Relaxed point defects in Ba4GaSbO8 (Cmmm)

Each is one defect in a periodic cell, named by the atoms that it adds and removes. Nearby atoms may have rearranged, and its site needn't be the most stable one. Unless it was free, the lattice is the bulk crystal's, which may come from another functional.

Ga in place of one Ba atom (Ba23Ga7O48Sb6, charge +1), loosely relaxed in r2SCAN:
84
Lattice="0 0 -11.5888 8.7003 -6.5679 -5.7944 -8.7003 -6.5679 -5.7944" pbc="T T T"
Ga 0.002 -12.277 -20.244
Ba -5.779 -8.51 -17.408
O -2.914 -8.497 -17.374
Ba 0.003 -8.538 -17.44
O 2.916 -8.496 -17.374
Ba 5.779 -8.511 -17.404
Ga 0.001 -13.098 -17.277
O 0.003 -11.193 -17.26
O -4.455 -6.596 -15.938
O -1.419 -6.575 -15.901
O 1.422 -6.575 -15.899
O 4.457 -6.597 -15.936
O -7.384 -6.294 -15.751
O 7.386 -6.294 -15.75
Ba 0.002 -11.229 -14.484
O -0.001 -8.582 -14.494
O -5.946 -8.482 -14.503
Ba -2.889 -8.452 -14.487
Ba 2.892 -8.456 -14.487
O 5.951 -8.484 -14.501
Sb 0.001 -6.588 -14.487
Sb -5.778 -6.496 -14.485
Sb 5.781 -6.497 -14.484
Ba -2.885 -4.68 -14.487
Ba 2.886 -4.676 -14.486
O 0.001 -4.572 -14.484
O -5.647 -4.533 -14.469
O 5.648 -4.535 -14.467
O -7.37 -6.345 -13.194
O 7.373 -6.343 -13.193
O -1.419 -6.579 -13.075
O 1.421 -6.581 -13.076
O -4.448 -6.612 -13.041
O 4.449 -6.614 -13.04
O 0.002 -11.182 -11.763
Ga 0.001 -13.079 -11.677
Ba -5.786 -8.51 -11.57
O -2.913 -8.498 -11.592
O 2.915 -8.498 -11.591
Ba 5.788 -8.508 -11.57
Ga -2.894 -6.568 -11.571
Ga 2.896 -6.568 -11.571
Ba 0.004 -4.673 -11.606
Ba -5.825 -4.606 -11.589
O -2.913 -4.633 -11.602
O 2.918 -4.633 -11.603
Ba 5.829 -4.61 -11.59
Ba 0.001 -8.537 -11.539
O -0.001 -1.855 -11.486
O -7.196 -6.601 -10.108
O -4.383 -6.566 -10.104
O 4.384 -6.565 -10.103
O 7.199 -6.601 -10.107
O -1.419 -6.542 -10.107
O 1.419 -6.543 -10.109
O -5.796 -8.583 -8.697
O -0.003 -8.561 -8.696
O 5.794 -8.583 -8.695
Ba -2.844 -8.497 -8.695
Ba 2.837 -8.493 -8.693
Sb -5.781 -6.579 -8.689
Sb 0.002 -6.587 -8.693
Sb 5.783 -6.578 -8.69
Ba -2.913 -4.683 -8.692
Ba 2.908 -4.684 -8.692
O -5.801 -4.572 -8.69
O 0 -4.589 -8.691
O 5.802 -4.571 -8.688
Ba 0.002 -2.091 -8.695
O -7.189 -6.612 -7.266
O -4.375 -6.57 -7.283
O 4.377 -6.569 -7.283
O 7.189 -6.612 -7.266
O -1.418 -6.548 -7.279
O 1.418 -6.548 -7.277
O 0.001 -1.874 -5.863
Ga -2.893 -6.565 -5.817
Ga 2.895 -6.565 -5.816
Ba 0.003 -4.666 -5.781
Ba -5.827 -4.603 -5.8
O -2.911 -4.631 -5.787
O 2.917 -4.63 -5.786
Ba 5.829 -4.601 -5.796
Ba 0.001 -1.898 -2.889

Ga in place of one Ba atom (Ba23Ga7O48Sb6, charge -1), loosely relaxed in r2SCAN:
84
Lattice="0 0 -11.5888 8.7003 -6.5679 -5.7944 -8.7003 -6.5679 -5.7944" pbc="T T T"
Ba -0.005 -11.203 -20.405
Ga -0.004 -13.117 -17.384
O -0.008 -11.194 -17.386
Ba -5.769 -8.507 -17.384
O -2.903 -8.497 -17.384
Ba -0.008 -8.491 -17.387
O 2.907 -8.49 -17.388
Ba 5.771 -8.503 -17.385
O -7.207 -6.646 -15.89
O -4.396 -6.571 -15.902
O 4.384 -6.559 -15.898
O 7.196 -6.636 -15.889
O -1.42 -6.527 -15.915
O 1.424 -6.544 -15.883
O -0.013 -8.568 -14.626
O -5.785 -8.587 -14.459
O 5.754 -8.577 -14.459
Ba 2.874 -8.459 -14.509
Sb -5.806 -6.575 -14.486
Sb -0.022 -6.595 -14.479
Sb 5.796 -6.569 -14.489
Ba -2.921 -4.681 -14.505
Ba 2.892 -4.672 -14.512
O -5.843 -4.56 -14.521
O 0.032 -4.581 -14.461
O 5.809 -4.562 -14.508
Ba -0.002 -11.201 -14.367
Ba -2.877 -8.452 -14.431
O -7.232 -6.563 -13.082
O 7.205 -6.56 -13.08
O -4.41 -6.516 -13.086
O -1.469 -6.531 -13.122
O 4.38 -6.535 -13.075
O 1.38 -6.653 -13.029
O 0 -11.389 -11.591
Ba -5.788 -8.487 -11.591
O -3.082 -8.482 -11.589
Ba 5.805 -8.491 -11.591
O 2.917 -8.445 -11.594
Ga 0.708 -8.306 -11.592
Ga -2.86 -6.585 -11.593
Ga 2.976 -6.512 -11.59
Ba -5.821 -4.651 -11.59
Ba -0.037 -4.702 -11.591
O -2.898 -4.639 -11.589
O 2.888 -4.62 -11.593
Ba 5.866 -4.616 -11.59
O -0.02 -2.008 -11.592
Ga -0.009 -0.111 -11.59
O 1.383 -6.652 -10.151
O -7.233 -6.561 -10.097
O 7.205 -6.559 -10.102
O -4.411 -6.517 -10.093
O -1.465 -6.535 -10.067
O 4.381 -6.535 -10.107
Ba -2.873 -8.453 -8.755
O -5.785 -8.587 -8.72
O 5.758 -8.576 -8.721
Ba 2.878 -8.459 -8.673
Sb -5.806 -6.576 -8.693
Sb -0.022 -6.597 -8.705
Sb 5.795 -6.568 -8.694
Ba -2.916 -4.681 -8.681
Ba 2.895 -4.672 -8.672
O -5.84 -4.56 -8.656
O 0.032 -4.583 -8.723
O 5.812 -4.562 -8.672
Ba -0.009 -1.906 -8.668
O -0.01 -8.569 -8.558
O -7.205 -6.645 -7.288
O -4.394 -6.572 -7.279
O 4.384 -6.557 -7.283
O 7.196 -6.637 -7.294
O -1.422 -6.528 -7.271
O 1.423 -6.543 -7.3
Ga -2.908 -6.56 -5.798
Ga 2.907 -6.55 -5.797
Ba -5.891 -4.655 -5.794
Ba 0.005 -4.653 -5.798
O -2.924 -4.617 -5.796
O 2.894 -4.623 -5.797
Ba 5.928 -4.58 -5.796
O -0.038 -1.926 -5.796
Ba -0.005 -1.903 -2.925

Ga in place of one Sb atom (Ba24Ga7O48Sb5, charge -2), loosely relaxed in r2SCAN:
84
Lattice="0 0 -11.5888 8.7003 -6.5679 -5.7944 -8.7003 -6.5679 -5.7944" pbc="T T T"
Ba 0.098 -11.296 -20.277
O -0.023 -11.185 -17.359
O -2.872 -8.522 -17.402
Ba -0.012 -8.492 -17.385
O 2.902 -8.498 -17.384
Ba 5.817 -8.493 -17.382
Ga 2.902 -6.569 -17.382
Ba -5.799 -8.447 -17.302
Ga -8.656 -6.569 -17.348
Ga -2.94 -6.569 -17.348
O -7.242 -6.569 -15.933
O -4.357 -6.57 -15.93
O -1.402 -6.569 -15.9
O 1.417 -6.569 -15.894
O 4.386 -6.569 -15.894
O 7.205 -6.569 -15.9
Ba 0.009 -11.25 -14.483
O -5.799 -8.614 -14.49
O 0.013 -8.575 -14.491
O 5.789 -8.576 -14.489
Ba 2.902 -8.475 -14.482
Ba -2.994 -8.41 -14.483
Ga -5.799 -6.57 -14.487
Sb -0.004 -6.568 -14.485
Sb 5.808 -6.569 -14.485
Ba -2.995 -4.728 -14.482
Ba 2.902 -4.663 -14.483
O 0.016 -4.562 -14.489
O 5.79 -4.563 -14.489
O -5.798 -4.521 -14.488
O -1.402 -6.569 -13.071
O 1.419 -6.57 -13.079
O 4.386 -6.569 -13.078
O 7.206 -6.57 -13.073
O -7.239 -6.568 -13.042
O -4.354 -6.57 -13.038
Ba -5.801 -8.45 -11.682
Ba -5.796 -4.691 -11.68
O -0.026 -11.184 -11.609
O -2.871 -8.522 -11.562
Ba -0.01 -8.491 -11.598
O 2.903 -8.498 -11.583
Ba 5.818 -8.492 -11.599
Ga -8.656 -6.569 -11.624
Ga -2.941 -6.569 -11.625
Ga 2.902 -6.569 -11.59
O -2.871 -4.615 -11.563
Ba -0.012 -4.646 -11.597
O 2.903 -4.64 -11.583
Ba 5.817 -4.647 -11.598
O -0.027 -1.955 -11.609
O -7.213 -6.569 -10.099
O -4.383 -6.569 -10.096
O -1.412 -6.569 -10.101
O 1.408 -6.569 -10.107
O 4.396 -6.569 -10.107
O 7.217 -6.569 -10.102
O -5.8 -8.575 -8.696
O 0.002 -8.579 -8.696
O 5.795 -8.576 -8.695
Ba -2.906 -8.459 -8.688
Ba 2.897 -8.465 -8.688
Sb -5.799 -6.569 -8.69
Sb -0.002 -6.57 -8.691
Sb 5.807 -6.567 -8.691
Ba -2.902 -4.68 -8.689
Ba 2.901 -4.67 -8.688
O -5.797 -4.563 -8.694
O 0.007 -4.561 -8.694
O 5.799 -4.558 -8.695
Ba 0.098 -1.844 -8.686
O -7.215 -6.569 -7.286
O -4.383 -6.569 -7.286
O -1.413 -6.57 -7.282
O 1.408 -6.569 -7.275
O 4.395 -6.569 -7.277
O 7.216 -6.569 -7.281
O -2.872 -4.617 -5.813
Ba -0.012 -4.644 -5.795
O 2.902 -4.641 -5.794
Ba 5.815 -4.647 -5.795
O -0.024 -1.953 -5.77
Ba -5.798 -4.691 -5.71
Ba 0.007 -1.888 -2.893

Ga in place of one Sb atom (Ba24Ga7O48Sb5, charge -1, atomic moments summing to 0.9 μB), loosely relaxed in r2SCAN:
84
Lattice="0 0 -11.5888 8.7003 -6.5679 -5.7944 -8.7003 -6.5679 -5.7944" pbc="T T T"
Ba 0.08 -11.273 -20.282
O -0.01 -11.192 -17.377
O -2.887 -8.514 -17.397
Ba -0.002 -8.489 -17.376
O 2.899 -8.501 -17.392
Ba 5.808 -8.49 -17.375
Ga -8.667 -6.568 -17.358
Ga -2.93 -6.569 -17.358
Ga 2.903 -6.57 -17.38
Ba -5.798 -8.464 -17.31
O -7.242 -6.568 -15.932
O -4.359 -6.567 -15.932
O -1.409 -6.568 -15.897
O 1.417 -6.569 -15.896
O 4.387 -6.569 -15.899
O 7.213 -6.57 -15.899
Ba 0.007 -11.25 -14.493
O -5.799 -8.597 -14.487
O 0.005 -8.574 -14.481
O 5.797 -8.575 -14.482
Ba 2.903 -8.468 -14.491
Ba -2.976 -8.432 -14.494
Ga -5.799 -6.57 -14.487
Sb -0.002 -6.569 -14.487
Sb 5.805 -6.569 -14.489
Ba -2.976 -4.705 -14.491
Ba 2.902 -4.67 -14.492
O 0.008 -4.563 -14.48
O 5.799 -4.564 -14.482
O -5.799 -4.541 -14.479
O -1.407 -6.568 -13.073
O 1.416 -6.57 -13.074
O 4.388 -6.569 -13.076
O 7.211 -6.57 -13.075
O -7.239 -6.571 -13.042
O -4.353 -6.57 -13.041
Ba -5.8 -8.46 -11.655
Ba -5.799 -4.678 -11.654
O -0.009 -11.191 -11.602
O -2.886 -8.515 -11.582
Ba -0.007 -8.491 -11.585
O 2.903 -8.499 -11.587
Ba 5.805 -8.489 -11.584
Ga -8.667 -6.569 -11.614
Ga -2.929 -6.569 -11.615
Ga 2.901 -6.569 -11.592
O -2.885 -4.623 -11.581
Ba -0.004 -4.647 -11.584
O 2.905 -4.638 -11.589
Ba 5.806 -4.649 -11.584
O -0.011 -1.946 -11.603
O -7.213 -6.569 -10.102
O -4.383 -6.57 -10.101
O -1.413 -6.567 -10.104
O 1.411 -6.568 -10.107
O 4.39 -6.566 -10.106
O 7.216 -6.569 -10.105
O -5.799 -8.572 -8.688
O 0.005 -8.576 -8.691
O 5.796 -8.576 -8.688
Ba -2.902 -8.457 -8.695
Ba 2.902 -8.466 -8.7
Sb -5.799 -6.569 -8.694
Sb -0.002 -6.569 -8.693
Sb 5.806 -6.569 -8.694
Ba -2.903 -4.681 -8.695
Ba 2.901 -4.672 -8.694
O -5.798 -4.565 -8.688
O 0.007 -4.563 -8.686
O 5.799 -4.562 -8.684
Ba 0.08 -1.866 -8.695
O -7.213 -6.568 -7.282
O -4.386 -6.569 -7.282
O -1.412 -6.569 -7.279
O 1.413 -6.572 -7.278
O 4.394 -6.57 -7.278
O 7.216 -6.57 -7.28
O -2.885 -4.624 -5.808
Ba -0.002 -4.65 -5.786
O 2.901 -4.639 -5.805
Ba 5.811 -4.647 -5.785
O -0.013 -1.947 -5.788
Ba -5.796 -4.674 -5.72
Ba 0.006 -1.887 -2.903

Sb in place of one O atom (Ba24Ga6O47Sb7, charge +1), loosely relaxed in r2SCAN:
84
Lattice="0 0 -11.5888 8.7003 -6.5679 -5.7944 -8.7003 -6.5679 -5.7944" pbc="T T T"
Ba 0.016 -11.284 -20.193
O -0.004 -11.226 -17.54
Ba 5.615 -8.564 -17.375
Ba -5.772 -8.473 -17.353
O -2.882 -8.526 -17.394
Ba 0.026 -8.453 -17.417
O 2.862 -8.516 -17.387
Ga -2.81 -6.608 -17.361
Ga 2.866 -6.575 -17.375
O 7.149 -6.705 -15.871
O -4.319 -6.599 -15.856
O -1.401 -6.574 -15.913
O 4.345 -6.587 -15.887
O 1.426 -6.522 -15.913
O -7.204 -6.73 -15.828
Ba -0.105 -11.127 -14.976
O 0.013 -8.513 -14.531
Sb -5.777 -6.618 -14.466
Sb 5.753 -6.599 -14.477
Sb 0.005 -6.531 -14.521
O -5.78 -4.613 -14.475
Ba 2.885 -4.641 -14.48
O 5.827 -4.595 -14.534
O -0.006 -4.533 -14.516
O -5.728 -8.618 -14.405
O 5.722 -8.596 -14.435
Ba -2.861 -8.48 -14.432
Ba 2.842 -8.465 -14.418
Ba -2.871 -4.687 -14.437
O 7.195 -6.609 -13.081
O -1.416 -6.522 -13.098
O 1.413 -6.494 -13.091
O 4.371 -6.508 -13.069
O -7.195 -6.613 -13.038
O -4.38 -6.586 -13.038
Sb 0.399 -11.156 -11.974
O -2.889 -8.496 -11.557
Ba 5.824 -8.459 -11.589
O 2.949 -8.423 -11.585
Ba -0.005 -8.214 -11.59
Ga -2.941 -6.571 -11.567
Ga 2.936 -6.518 -11.577
Ba -5.78 -4.657 -11.614
O -2.938 -4.651 -11.572
Ba -0.002 -4.648 -11.58
O 2.92 -4.596 -11.587
Ba 5.751 -4.633 -11.619
O 0.032 -2.131 -11.615
Ba -5.797 -8.483 -11.548
Ga -0.236 -0.358 -11.46
O -4.407 -6.604 -10.073
O 7.188 -6.595 -10.143
O -7.229 -6.527 -10.091
O -1.438 -6.525 -10.071
O 1.416 -6.515 -10.083
O 4.38 -6.532 -10.109
O 5.715 -8.613 -8.763
O -0.015 -8.564 -8.707
Ba -2.901 -8.459 -8.688
Ba 2.854 -8.471 -8.742
Sb -0.003 -6.557 -8.673
Sb 5.771 -6.611 -8.695
Sb -5.813 -6.466 -8.669
Ba -2.88 -4.668 -8.704
Ba 2.901 -4.682 -8.684
O -0.008 -4.565 -8.655
O 5.825 -4.611 -8.678
O -5.739 -4.502 -8.749
Ba 0.005 -1.955 -8.6
O -5.95 -8.452 -8.538
O 7.138 -6.763 -7.263
O -1.412 -6.596 -7.272
O 1.406 -6.571 -7.269
O 4.344 -6.598 -7.292
O -4.393 -6.526 -7.257
O -7.302 -6.228 -7.208
Ga -0.001 -0.041 -5.852
Ba 5.652 -4.668 -5.815
O -2.736 -4.65 -5.789
Ba 0.009 -4.635 -5.79
O 2.924 -4.629 -5.795
O 0.016 -1.95 -5.79
Ba -5.283 -4.52 -5.681
Ba -0.02 -1.882 -2.925

Sb in place of one O atom (Ba24Ga6O47Sb7, charge +3), loosely relaxed in r2SCAN:
84
Lattice="0 0 -11.5888 8.7003 -6.5679 -5.7944 -8.7003 -6.5679 -5.7944" pbc="T T T"
Ba -0.07 -11.19 -20.013
O -0.009 -11.219 -17.386
Ba 5.406 -8.657 -17.385
Ba -5.743 -8.457 -17.385
O -2.908 -8.518 -17.384
Ba 0.029 -8.468 -17.387
O 2.822 -8.515 -17.383
Ga 7.958 -7.098 -17.381
Ga -2.771 -6.611 -17.384
O -1.394 -6.621 -15.898
O 1.414 -6.56 -15.907
O 4.326 -6.583 -15.888
O 7.113 -6.573 -15.852
O -4.323 -6.495 -15.897
O -7.182 -6.417 -15.932
Ba -0.069 -11.188 -14.763
O -5.863 -8.472 -14.579
O 0.007 -8.582 -14.475
O 5.75 -8.576 -14.456
Ba -2.901 -8.461 -14.484
Sb 0.007 -6.571 -14.497
Sb 5.711 -6.582 -14.457
Sb -5.726 -6.489 -14.483
O -0.006 -4.566 -14.507
Ba 2.861 -4.645 -14.467
O 5.787 -4.582 -14.497
O -5.75 -4.516 -14.481
Ba 2.847 -8.451 -14.442
Ba -2.812 -4.669 -14.415
O -4.374 -6.587 -13.056
O -1.41 -6.587 -13.079
O 1.408 -6.551 -13.081
O 7.19 -6.566 -13.072
O -7.206 -6.525 -13.114
O 4.351 -6.537 -13.044
Sb 0.832 -11.827 -11.601
Ba -5.803 -8.468 -11.589
O -2.892 -8.529 -11.588
Ba 0.032 -8.366 -11.593
O 2.902 -8.435 -11.588
Ba 5.91 -8.394 -11.591
Ga -2.895 -6.6 -11.589
Ga 2.9 -6.523 -11.589
Ba -5.804 -4.66 -11.591
O -2.929 -4.672 -11.59
Ba -0.009 -4.705 -11.591
O 2.892 -4.59 -11.59
Ba 5.723 -4.605 -11.589
O -0.146 -2.193 -11.577
O -4.372 -6.583 -10.119
O -1.41 -6.585 -10.102
O 7.189 -6.568 -10.106
O -7.204 -6.527 -10.072
O 1.407 -6.549 -10.098
O 4.35 -6.531 -10.135
Ba -2.811 -4.672 -8.756
O 0.01 -8.581 -8.711
O 5.745 -8.578 -8.733
Ba -2.901 -8.457 -8.693
Ba 2.853 -8.45 -8.731
Sb 0.003 -6.57 -8.683
Sb 5.709 -6.584 -8.722
Sb -5.729 -6.49 -8.696
O -0.005 -4.565 -8.673
Ba 2.865 -4.643 -8.71
O 5.793 -4.585 -8.677
O -5.757 -4.517 -8.693
O -5.86 -8.475 -8.606
Ba 0.002 -1.907 -8.635
O -1.396 -6.624 -7.282
O 1.413 -6.561 -7.274
O 4.325 -6.585 -7.291
O 7.111 -6.594 -7.326
O -4.335 -6.493 -7.273
O -7.196 -6.434 -7.262
Ga 2.83 -6.558 -5.795
O -2.606 -4.646 -5.8
Ba 0.043 -4.635 -5.797
O 2.912 -4.613 -5.796
Ba 5.563 -4.621 -5.797
Ba -5.007 -4.32 -5.776
O 0.034 -1.908 -5.796
Ga 0.004 -0.012 -5.797
Ba 0.004 -1.908 -2.958

Sb in place of one O atom (Ba24Ga6O47Sb7, charge +5), loosely relaxed in r2SCAN:
84
Lattice="0 0 -11.5888 8.7003 -6.5679 -5.7944 -8.7003 -6.5679 -5.7944" pbc="T T T"
Ba -0.085 -11.261 -20.185
O -0.027 -11.19 -17.356
Ba -5.83 -8.536 -17.373
O -2.92 -8.479 -17.427
Ba -0.059 -8.498 -17.382
Ba 5.947 -8.487 -17.187
Ga 2.937 -6.508 -17.212
O 2.892 -8.441 -17.142
O -1.441 -6.503 -16.081
O -7.348 -6.549 -15.968
O 1.37 -6.487 -16.01
O -4.469 -6.577 -15.926
O 7.243 -6.499 -15.88
O 4.371 -6.494 -15.816
O -0.099 -8.491 -14.677
Ba -3.027 -8.414 -14.654
Ba -2.92 -4.653 -14.654
O -0.034 -4.49 -14.658
Sb -0.054 -6.474 -14.644
Ba 0.013 -11.186 -14.543
O -5.881 -8.544 -14.511
Ba 2.827 -8.441 -14.473
Sb -5.909 -6.548 -14.529
O -5.879 -4.578 -14.519
Ba 2.842 -4.63 -14.479
O 5.787 -8.522 -14.441
Sb 5.777 -6.535 -14.423
O 5.772 -4.554 -14.409
O -1.57 -6.401 -13.327
O 1.314 -6.523 -13.188
O -7.294 -6.573 -13.095
O -4.504 -6.487 -13.113
O 4.351 -6.554 -13.004
O 7.16 -6.563 -13.006
Ba -0.618 -8.378 -12.111
O 2.803 -8.405 -11.672
Ga -3.275 -6.473 -11.704
Ga 2.948 -6.48 -11.669
Ba -0.045 -4.635 -11.742
Ba -5.92 -8.494 -11.6
Ga 8.637 -6.562 -11.573
O -0.046 -2.089 -11.579
Ga 0.013 -0.24 -11.581
Ba 5.802 -8.453 -11.513
O -3.029 -8.324 -11.527
Ba -5.989 -4.677 -11.505
O 2.824 -4.647 -11.486
Ba 5.79 -4.623 -11.535
O -2.815 -4.701 -11.426
O 0.655 -10.24 -11.066
O 1.065 -6.841 -10.385
Sb 1.624 -8.85 -10.112
O -7.276 -6.548 -10.088
O -4.477 -6.522 -10.101
O 7.199 -6.492 -10.042
O 4.337 -6.661 -9.932
O -0.386 -8.46 -9.081
O -0.048 -4.686 -8.947
O -5.885 -8.549 -8.668
Ba -3.068 -8.502 -8.661
Sb -5.874 -6.565 -8.674
Ba 2.954 -4.704 -8.657
O -5.865 -4.568 -8.668
Ba -3.02 -4.609 -8.663
Sb 0.049 -6.59 -8.644
Sb 5.862 -6.486 -8.587
O 5.788 -4.501 -8.621
Ba -0.032 -1.917 -8.64
O 6.025 -8.476 -8.498
Ba 3.558 -8.736 -7.876
O -1.476 -6.55 -7.461
O 1.504 -6.763 -7.428
O -4.419 -6.596 -7.309
O -7.284 -6.513 -7.202
O 4.536 -6.504 -7.089
O 7.34 -6.31 -7.111
Ba -5.695 -4.746 -5.867
O -2.927 -4.632 -5.865
Ga -2.95 -6.562 -5.839
Ba -0.034 -4.578 -5.844
O 2.886 -4.618 -5.826
O -0.071 -1.917 -5.78
Ba 5.705 -4.588 -5.69
Ba -0.009 -1.879 -2.93

Sb in place of one O atom (Ba24Ga6O47Sb7, charge +7), loosely relaxed in r2SCAN:
84
Lattice="0 0 -11.5888 8.7003 -6.5679 -5.7944 -8.7003 -6.5679 -5.7944" pbc="T T T"
O 2.375 -10.427 -20.777
Ba -0.188 -11.347 -20.121
O -0.049 -11.212 -17.353
Ba -5.823 -8.57 -17.428
O -2.93 -8.468 -17.445
Ba -0.031 -8.527 -17.338
Ba 5.885 -8.509 -17.212
O 2.948 -8.428 -17.188
Ga 2.951 -6.497 -17.136
O -1.406 -6.516 -16.127
O -7.339 -6.538 -15.948
O -4.54 -6.492 -15.891
O 1.392 -6.548 -15.94
O 7.221 -6.547 -15.854
O 4.355 -6.524 -15.761
Ba -2.993 -8.409 -14.696
Ba -2.891 -4.57 -14.723
O -0.029 -4.502 -14.659
O -0.162 -8.496 -14.601
Sb -5.942 -6.682 -14.553
Sb -0.069 -6.481 -14.63
Ba 0.032 -11.171 -14.454
O -5.834 -8.604 -14.459
O 5.771 -8.568 -14.417
Ba 2.806 -8.446 -14.421
Sb 5.747 -6.589 -14.38
Ba 2.828 -4.674 -14.388
O 5.73 -4.6 -14.352
O -1.655 -6.358 -13.394
O -7.268 -6.495 -13.153
O -4.611 -6.062 -13.229
O 1.238 -6.575 -13.107
O 7.137 -6.615 -12.966
O 4.318 -6.65 -12.93
Ba -0.713 -8.172 -12.03
Ga -3.368 -6.385 -11.81
O -3.161 -8.243 -11.735
Ba -0.023 -4.61 -11.733
Ba -5.944 -8.519 -11.561
Ga 0.001 -0.264 -11.568
O 2.917 -8.557 -11.459
Ba 5.855 -8.49 -11.499
Ga 8.611 -6.566 -11.483
Ga 3.045 -6.508 -11.493
Ba -6.033 -4.572 -11.477
Ba 5.803 -4.629 -11.51
O -0.017 -2.107 -11.545
O -2.783 -4.69 -11.429
O 2.809 -4.672 -11.422
O 0.455 -10.328 -11.337
Sb 1.48 -9.123 -10.278
O 1.344 -7.031 -10.214
O -4.495 -6.531 -10.163
O -7.29 -6.551 -10.087
O 7.227 -6.518 -10.01
O 4.383 -6.596 -9.927
O -0.025 -8.651 -8.958
O 0.004 -4.768 -9.009
O -5.854 -8.571 -8.696
Ba -3.086 -8.544 -8.709
Sb -5.865 -6.584 -8.711
O -5.845 -4.586 -8.692
Ba -2.981 -4.646 -8.727
Sb 0.174 -6.635 -8.614
Sb 5.917 -6.453 -8.55
Ba 3.007 -4.643 -8.597
O 5.854 -4.479 -8.62
Ba -0.09 -1.961 -8.632
O 5.977 -8.445 -8.462
Ba 3.413 -8.403 -8.044
O -1.444 -6.733 -7.605
O -4.373 -6.64 -7.37
O 1.51 -6.64 -7.286
O -7.252 -6.559 -7.199
O 4.578 -6.403 -7.066
O 7.368 -6.314 -7.081
Ba -5.632 -4.8 -5.974
Ga -2.859 -6.585 -5.928
O -2.868 -4.695 -5.945
Ba 0.034 -4.587 -5.825
O -0.036 -1.909 -5.792
O 2.895 -4.611 -5.725
Ba 5.723 -4.583 -5.656
Ba -0.002 -1.892 -2.888

Sb in place of one O atom (Ba24Ga6O47Sb7, charge -1), loosely relaxed in r2SCAN:
84
Lattice="0 0 -11.5888 8.7003 -6.5679 -5.7944 -8.7003 -6.5679 -5.7944" pbc="T T T"
Ba 0.002 -11.26 -20.069
O 0.001 -11.223 -17.383
Ba -5.712 -8.506 -17.386
O -2.85 -8.534 -17.385
Ba 0.001 -8.469 -17.384
O 2.851 -8.533 -17.384
Ba 5.708 -8.51 -17.385
Ga -2.852 -6.595 -17.384
Ga 2.853 -6.595 -17.384
O -7.148 -6.72 -15.852
O 7.15 -6.731 -15.853
O -4.323 -6.614 -15.88
O 4.327 -6.612 -15.881
O -1.411 -6.542 -15.928
O 1.412 -6.544 -15.927
Ba 0.002 -11.263 -14.697
O -0.003 -8.497 -14.54
Sb -5.765 -6.609 -14.474
Sb 5.767 -6.609 -14.475
Sb 0 -6.511 -14.535
Ba -2.912 -4.67 -14.505
Ba 2.912 -4.67 -14.503
O -5.774 -4.604 -14.469
O 5.781 -4.605 -14.475
O 0.003 -4.515 -14.544
O -5.711 -8.617 -14.418
O 5.706 -8.616 -14.415
Ba -2.828 -8.489 -14.413
Ba 2.83 -8.491 -14.412
O -4.374 -6.549 -13.062
O 1.437 -6.452 -13.132
O 4.375 -6.543 -13.063
O -1.436 -6.445 -13.132
O -7.19 -6.612 -13.042
O 7.191 -6.611 -13.044
Sb 0.003 -10.89 -11.589
Ba -5.786 -8.498 -11.59
Ba 5.786 -8.496 -11.591
O -2.928 -8.417 -11.593
O 2.936 -8.417 -11.587
Ba -0.004 -8.034 -11.589
Ga -2.95 -6.511 -11.59
Ga 2.952 -6.511 -11.589
Ba -5.792 -4.648 -11.589
O -2.927 -4.596 -11.589
Ba 0.001 -4.601 -11.59
O 2.927 -4.595 -11.589
Ba 5.795 -4.647 -11.591
O 0.002 -2.077 -11.59
Ga -0.006 -0.229 -11.585
O -7.188 -6.613 -10.139
O -4.372 -6.551 -10.118
O 7.192 -6.613 -10.137
O 4.375 -6.544 -10.117
O -1.436 -6.448 -10.046
O 1.436 -6.45 -10.048
O -5.707 -8.617 -8.764
O 5.706 -8.616 -8.764
Ba -2.827 -8.491 -8.765
Ba 2.828 -8.49 -8.767
Sb -5.764 -6.609 -8.706
Sb 5.766 -6.609 -8.706
Ba -2.912 -4.668 -8.674
Ba 2.911 -4.67 -8.676
O -5.772 -4.604 -8.712
O 5.779 -4.604 -8.708
O 0 -8.496 -8.637
Sb 0.001 -6.509 -8.643
O 0.002 -4.514 -8.638
Ba 0.001 -1.901 -8.644
O -7.146 -6.721 -7.33
O 7.146 -6.726 -7.326
O -4.322 -6.613 -7.301
O 4.324 -6.611 -7.3
O -1.411 -6.542 -7.251
O 1.412 -6.542 -7.251
Ba -5.574 -4.657 -5.795
Ba 5.576 -4.656 -5.797
O -2.85 -4.636 -5.795
Ba 0.001 -4.611 -5.796
O 2.854 -4.637 -5.792
O 0 -1.966 -5.795
Ga 0.002 -0.047 -5.795
Ba 0.001 -1.899 -2.94
